Relaxed crystal structures

CuNiCoFeO4 (P21/m), relaxed in r2SCAN+U:
{"group": "P2_1/m", "cell": {"a": 5.281, "b": 3.018, "c": 10.477, "beta": 89.92}, "sites": [["Cu", "2e", 0.258, 0.25, 0.0014], ["Ni", "2e", 0.247, 0.25, 0.4985], ["Fe", "2e", 0.5805, 0.25, 0.2633], ["Co", "2e", 0.0804, 0.75, 0.2622], ["O", "2e", 0.2605, 0.25, 0.1757], ["O", "2e", 0.7409, 0.75, 0.1736], ["O", "2e", 0.9087, 0.25, 0.3887], ["O", "2e", 0.4287, 0.75, 0.3874]]}

CuNiCoFeO4 (Pm), relaxed in r2SCAN+U:
{"group": "Pm", "cell": {"a": 5.329, "b": 3.063, "c": 10.755, "beta": 89.94}, "sites": [["Cu", "1a", 0, 0, 0], ["Cu", "1b", 0.487, 0.5, -0.0031], ["O", "1a", -0.0052, 0, 0.1703], ["O", "1b", 0.4898, 0.5, 0.1679], ["Co", "1a", 0.3247, 0, 0.2421], ["Co", "1b", 0.8198, 0.5, 0.2373], ["O", "1a", 0.324, 0, 0.4244], ["O", "1b", 0.8322, 0.5, 0.4201], ["Fe", "1a", -0.0028, 0, 0.5045], ["Ni", "1b", 0.4953, 0.5, 0.5118], ["O", "1a", 0.6757, 0, 0.6264], ["O", "1b", 0.1456, 0.5, 0.6257], ["Ni", "1a", 0.325, 0, 0.7397], ["Fe", "1b", 0.8217, 0.5, 0.7498], ["O", "1a", -0.0082, 0, 0.8301], ["O", "1b", 0.4947, 0.5, 0.827]]}

CuNiCoFeO4 (P21/m), relaxed in r2SCAN+U:
{"group": "P2_1/m", "cell": {"a": 5.325, "b": 3.058, "c": 21.513, "beta": 90.05}, "sites": [["Fe", "2e", 0.25, 0.25, -0.0001], ["O", "2e", 0.5844, 0.25, 0.0476], ["O", "2e", 0.0848, 0.75, 0.0476], ["Co", "2e", 0.5776, 0.25, 0.1389], ["Co", "2e", 0.0797, 0.75, 0.1389], ["O", "2e", 0.2485, 0.25, 0.1746], ["O", "2e", 0.7491, 0.75, 0.1737], ["Cu", "2e", 0.2492, 0.25, 0.2601], ["Cu", "2e", 0.7508, 0.75, 0.259], ["O", "2e", 0.2536, 0.25, 0.3449], ["O", "2e", 0.7466, 0.75, 0.344], ["Fe", "2e", 0.5788, 0.25, 0.3847], ["Ni", "2e", 0.0813, 0.75, 0.3885], ["O", "2e", 0.9096, 0.25, 0.4463], ["O", "2e", 0.4255, 0.75, 0.4456], ["Ni", "2e", 0.2473, 0.25, 0.4996]]}

CuNiCoFeO4 (P21/m), relaxed in r2SCAN+U:
{"group": "P2_1/m", "cell": {"a": 5.224, "b": 3.015, "c": 52.787, "beta": 89.97}, "sites": [["Cu", "2e", 0.25, 0.25, 0], ["O", "2e", 0.2499, 0.25, 0.0346], ["O", "2e", 0.7499, 0.75, 0.0346], ["Fe", "2e", 0.5831, 0.25, 0.0544], ["Fe", "2e", 0.0831, 0.75, 0.0544], ["O", "2e", 0.9163, 0.25, 0.0742], ["O", "2e", 0.4164, 0.75, 0.0742], ["Cu", "2e", 0.9162, 0.25, 0.1088], ["Cu", "2e", 0.4165, 0.75, 0.1088], ["O", "2e", 0.9161, 0.25, 0.1434], ["O", "2e", 0.4164, 0.75, 0.1434], ["Fe", "2e", 0.2497, 0.25, 0.1632], ["Fe", "2e", 0.7493, 0.75, 0.1632], ["O", "2e", 0.5825, 0.25, 0.183], ["O", "2e", 0.0829, 0.75, 0.1829], ["Cu", "2e", 0.5872, 0.25, 0.2177], ["Cu", "2e", 0.0785, 0.75, 0.2175], ["O", "2e", 0.5937, 0.25, 0.2523], ["O", "2e", 0.0735, 0.75, 0.2522], ["Fe", "2e", 0.9166, 0.25, 0.2701], ["Co", "2e", 0.4175, 0.75, 0.2702], ["O", "2e", 0.2435, 0.25, 0.2951], ["O", "2e", 0.7596, 0.75, 0.295], ["Ni", "2e", 0.5832, 0.25, 0.3173], ["Ni", "2e", 0.0857, 0.75, 0.3176], ["O", "2e", 0.9163, 0.25, 0.34], ["O", "2e", 0.4192, 0.75, 0.3397], ["Co", "2e", 0.2509, 0.25, 0.3631], ["Co", "2e", 0.7508, 0.75, 0.3631], ["O", "2e", 0.5836, 0.25, 0.3863], ["O", "2e", 0.0845, 0.75, 0.3862], ["Ni", "2e", 0.9173, 0.25, 0.4087], ["Ni", "2e", 0.4172, 0.75, 0.4087], ["O", "2e", 0.2503, 0.25, 0.4312], ["O", "2e", 0.7505, 0.75, 0.4312], ["Co", "2e", 0.5836, 0.25, 0.4544], ["Co", "2e", 0.0836, 0.75, 0.4544], ["O", "2e", 0.9168, 0.25, 0.4775], ["O", "2e", 0.4168, 0.75, 0.4775], ["Ni", "2e", 0.25, 0.25, 0.5]]}

CuNiCoFeO4 (P21/c), relaxed in r2SCAN+U:
{"group": "P2_1/a", "cell": {"a": 5.257, "b": 6.053, "c": 10.492, "beta": 90.04}, "sites": [["Cu", "4e", 0.2533, 0.1272, 0.0012], ["Ni", "4e", 0.2464, 0.1251, 0.5014], ["Fe", "4e", 0.581, 0.1184, 0.2633], ["Co", "4e", 0.5813, 0.6246, 0.2622], ["O", "4e", 0.2551, 0.1364, 0.1761], ["O", "4e", 0.2448, 0.618, 0.1726], ["O", "4e", 0.9115, 0.1312, 0.3882], ["O", "4e", 0.922, 0.6178, 0.3877]]}

CuNiCoFeO4 (Pbca), relaxed in r2SCAN+U:
{"group": "Pbca", "cell": {"a": 6.052, "b": 5.257, "c": 20.983}, "sites": [["Cu", "8c", 0.1272, 0.251, 0.2494], ["Ni", "8c", 0.1251, 0.2464, -0.0007], ["Fe", "8c", 0.1183, 0.5814, 0.1184], ["Co", "8c", 0.6246, 0.5815, 0.1189], ["O", "8c", 0.1364, 0.2558, 0.1619], ["O", "8c", 0.6182, 0.2451, 0.1637], ["O", "8c", 0.1311, 0.9117, 0.0559], ["O", "8c", 0.6178, 0.9221, 0.0561]]}

CuNiCoFeO4 (P2/c), relaxed in r2SCAN+U:
{"group": "P2/a", "cell": {"a": 5.259, "b": 6.052, "c": 10.495, "beta": 90.16}, "sites": [["Cu", "2e", 0.25, 0.8848, 0], ["Cu", "2e", 0.25, 0.369, 0], ["Ni", "2f", 0.25, 0.874, 0.5], ["Ni", "2f", 0.25, 0.3764, 0.5], ["Fe", "4g", 0.5807, 0.8694, 0.2632], ["Co", "4g", 0.5802, 0.3742, 0.2623], ["O", "4g", 0.2549, 0.8857, 0.1753], ["O", "4g", 0.2429, 0.3686, 0.1735], ["O", "4g", 0.9112, 0.8808, 0.3869], ["O", "4g", 0.9221, 0.3685, 0.3889]]}

CuNiCoFeO4 (Cm), relaxed in r2SCAN+U:
{"group": "Cm", "cell": {"a": 21.649, "b": 3.034, "c": 5.231, "beta": 103.94}, "sites": [["Cu", "2a", 0, 0, 0], ["Cu", "2a", 0.498, 0, 0.4903], ["Ni", "2a", 0.6327, 0, 0.9635], ["Ni", "2a", 0.7483, 0, 0.7432], ["Co", "2a", 0.2487, 0, 0.2438], ["Co", "2a", 0.8672, 0, 0.5278], ["Fe", "2a", 0.128, 0, 0.4601], ["Fe", "2a", 0.3683, 0, 0.0261], ["O", "2a", 0.0868, 0, 0.0882], ["O", "2a", 0.1912, 0, 0.8442], ["O", "2a", 0.3055, 0, 0.6445], ["O", "2a", 0.4112, 0, 0.3954], ["O", "2a", 0.5853, 0, 0.5787], ["O", "2a", 0.6917, 0, 0.3607], ["O", "2a", 0.8048, 0, 0.1234], ["O", "2a", 0.9126, 0, 0.9171]]}
